Relaxed structures: Fm-3m Au(100) on Pm-3m CsHgF3(100)

5 cells of Au(100) on 2 of CsHgF3(100), with [031] along [011]; the film is strained by −0.5% and −0.5% in the plane and +0.8% along its normal. The learned potential PET-MAD placed the film on the substrate, for up to three pairs of terminations. DFT then relaxed up to 6 Å on each side of the interface, with the rest of the substrate held and the rest of the film rigid, and the same atoms of each slab alone.

The interface (Au30Cs10F30Hg10), relaxed in r2SCAN+rVV10:
80
Lattice="4.5725 4.5725 0 -4.5725 4.5725 0 0 0 48" pbc="T T F"
F 2.279 2.288 7.362
F 2.279 6.86 7.362
Cs -0.005 4.571 7.573
Cs 4.567 4.571 7.573
Hg -2.289 2.289 9.606
Hg 2.284 2.289 9.606
F -0.003 2.275 9.656
F -2.294 4.574 9.657
F 2.279 4.574 9.657
F -0.003 6.847 9.656
Cs -0.004 4.569 11.946
Cs 4.569 4.569 11.946
F -2.288 6.856 11.896
F 2.284 6.856 11.896
Hg -2.286 2.286 14.183
F 0 2.286 14.183
Hg 2.286 2.286 14.183
F -2.286 4.572 14.183
F 2.286 4.572 14.183
F 0 6.859 14.183
Cs 0 0 16.47
F -2.286 2.286 16.47
F 2.286 2.286 16.47
Cs 0 4.572 16.47
Hg -2.286 2.286 18.756
F 0 2.286 18.756
Hg 2.286 2.286 18.756
F -2.286 4.572 18.756
F 2.286 4.572 18.756
F 0 6.859 18.756
Cs 0 0 21.042
F -2.286 2.286 21.042
F 2.286 2.286 21.042
Cs 0 4.572 21.042
Hg -2.286 2.286 23.328
F 0 2.286 23.328
Hg 2.286 2.286 23.328
F -2.286 4.572 23.328
F 2.286 4.572 23.328
F 0 6.859 23.328
Cs 0.003 0.004 25.553
F -2.28 2.303 25.617
Cs -0.002 4.575 25.562
F -2.291 6.85 25.617
F -0.036 2.282 27.718
F 2.299 4.543 27.684
F -2.298 4.616 27.735
F 0.037 6.869 27.7
Hg 2.287 2.298 27.888
Hg 2.285 6.858 27.887
Au -0.008 0.045 30.221
Au 0.873 2.779 30.269
Au -1.844 3.737 30.264
Au 1.832 5.487 30.279
Au -0.877 6.456 30.275
Au -0.924 1.876 32.289
Au 2.739 3.696 32.293
Au -0.008 4.616 32.298
Au -2.75 5.537 32.286
Au 0.916 7.365 32.291
Au -0.006 0.048 34.348
Au 0.906 2.787 34.363
Au -1.839 3.708 34.364
Au 1.826 5.531 34.361
Au -0.917 6.451 34.363
Au -0.922 1.875 36.421
Au 2.736 3.704 36.421
Au -0.007 4.618 36.421
Au -2.751 5.533 36.421
Au 0.907 7.362 36.421
Au -0.014 0.035 38.508
Au 0.9 2.778 38.508
Au -1.843 3.693 38.508
Au 1.815 5.522 38.508
Au -0.928 6.436 38.508
Au -0.927 1.864 40.568
Au 2.731 3.693 40.568
Au -0.012 4.607 40.568
Au -2.756 5.522 40.568
Au 0.902 7.351 40.568

The strained slab of Fm-3m Au(100) alone (Au30), relaxed in r2SCAN+rVV10:
30
Lattice="4.5725 4.5725 0 -4.5725 4.5725 0 0 0 24" pbc="T T F"
Au -0.004 0.052 6.891
Au 0.91 2.796 6.891
Au -1.834 3.71 6.89
Au 1.825 5.539 6.891
Au -0.919 6.454 6.891
Au -0.92 1.882 8.918
Au 2.737 3.711 8.918
Au -0.006 4.625 8.918
Au -2.749 5.54 8.918
Au 0.909 7.369 8.918
Au -0.008 0.055 10.98
Au 0.906 2.799 10.98
Au -1.837 3.713 10.98
Au 1.821 5.542 10.98
Au -0.923 6.457 10.98
Au -0.925 1.884 13.04
Au 2.733 3.713 13.04
Au -0.01 4.628 13.04
Au -2.754 5.542 13.04
Au 0.904 7.371 13.04
Au -0.017 0.044 15.127
Au 0.897 2.788 15.127
Au -1.846 3.702 15.127
Au 1.812 5.531 15.127
Au -0.932 6.446 15.127
Au -0.93 1.873 17.187
Au 2.728 3.702 17.187
Au -0.016 4.617 17.187
Au -2.759 5.531 17.187
Au 0.899 7.36 17.187

The interface (Au30Cs10F30Hg10), relaxed in r2SCAN+rVV10:
80
Lattice="4.5725 4.5725 0 -4.5725 4.5725 0 0 0 48" pbc="T T F"
F -0.002 2.28 7.135
Hg 2.282 2.286 7.118
F -2.292 4.573 7.13
F 2.281 4.573 7.13
F -0.002 6.853 7.135
Hg 2.282 6.859 7.118
Cs -0.004 4.569 9.373
Cs 4.569 4.569 9.373
F -2.288 6.853 9.438
F 2.285 6.853 9.438
Hg -2.286 2.286 11.71
F 0 2.286 11.71
Hg 2.286 2.286 11.71
F -2.286 4.572 11.71
F 2.286 4.572 11.71
F 0 6.859 11.71
Cs 0 0 13.996
F -2.286 2.286 13.996
F 2.286 2.286 13.996
Cs 0 4.572 13.996
Hg -2.286 2.286 16.282
F 0 2.286 16.282
Hg 2.286 2.286 16.282
F -2.286 4.572 16.282
F 2.286 4.572 16.282
F 0 6.859 16.282
Cs 0 0 18.569
F -2.286 2.286 18.569
F 2.286 2.286 18.569
Cs 0 4.572 18.569
Hg -2.286 2.286 20.855
F 0 2.286 20.855
Hg 2.286 2.286 20.855
F -2.286 4.572 20.855
F 2.286 4.572 20.855
F 0 6.859 20.855
Cs -4.568 4.573 23.069
Cs 0.003 4.574 23.068
F 2.281 6.863 23.129
F -2.27 6.857 23.16
F -0.015 2.285 25.31
F -2.279 4.551 25.339
F 2.288 4.598 25.327
Hg -2.279 6.86 25.403
F 0.032 6.863 25.353
Hg -2.277 2.289 25.45
Cs -0.003 0.013 27.347
Cs 0.015 4.562 27.345
F 2.256 2.3 27.606
F -2.199 2.282 27.783
Au -2.006 2.283 30.403
Au 0.759 1.381 30.563
Au 1.668 4.099 30.561
Au -1.101 5.042 30.593
Au -0.183 7.756 30.583
Au -0.198 3.191 32.558
Au -2.917 4.089 32.567
Au 3.483 5.056 32.554
Au 0.77 5.939 32.566
Au -2.005 6.862 32.614
Au 0.74 1.365 34.636
Au -2.002 2.283 34.645
Au 1.651 4.113 34.635
Au -1.081 5.025 34.636
Au -0.172 7.777 34.635
Au -0.174 3.197 36.7
Au -2.917 4.111 36.7
Au 3.484 5.026 36.7
Au 0.741 5.94 36.7
Au -2.003 6.855 36.7
Au 0.734 1.357 38.787
Au -2.01 2.271 38.787
Au 1.649 4.1 38.787
Au -1.095 5.014 38.787
Au -0.18 7.758 38.787
Au -0.179 3.186 40.847
Au -2.922 4.1 40.847
Au 3.479 5.015 40.847
Au 0.736 5.929 40.847
Au -2.008 6.844 40.847
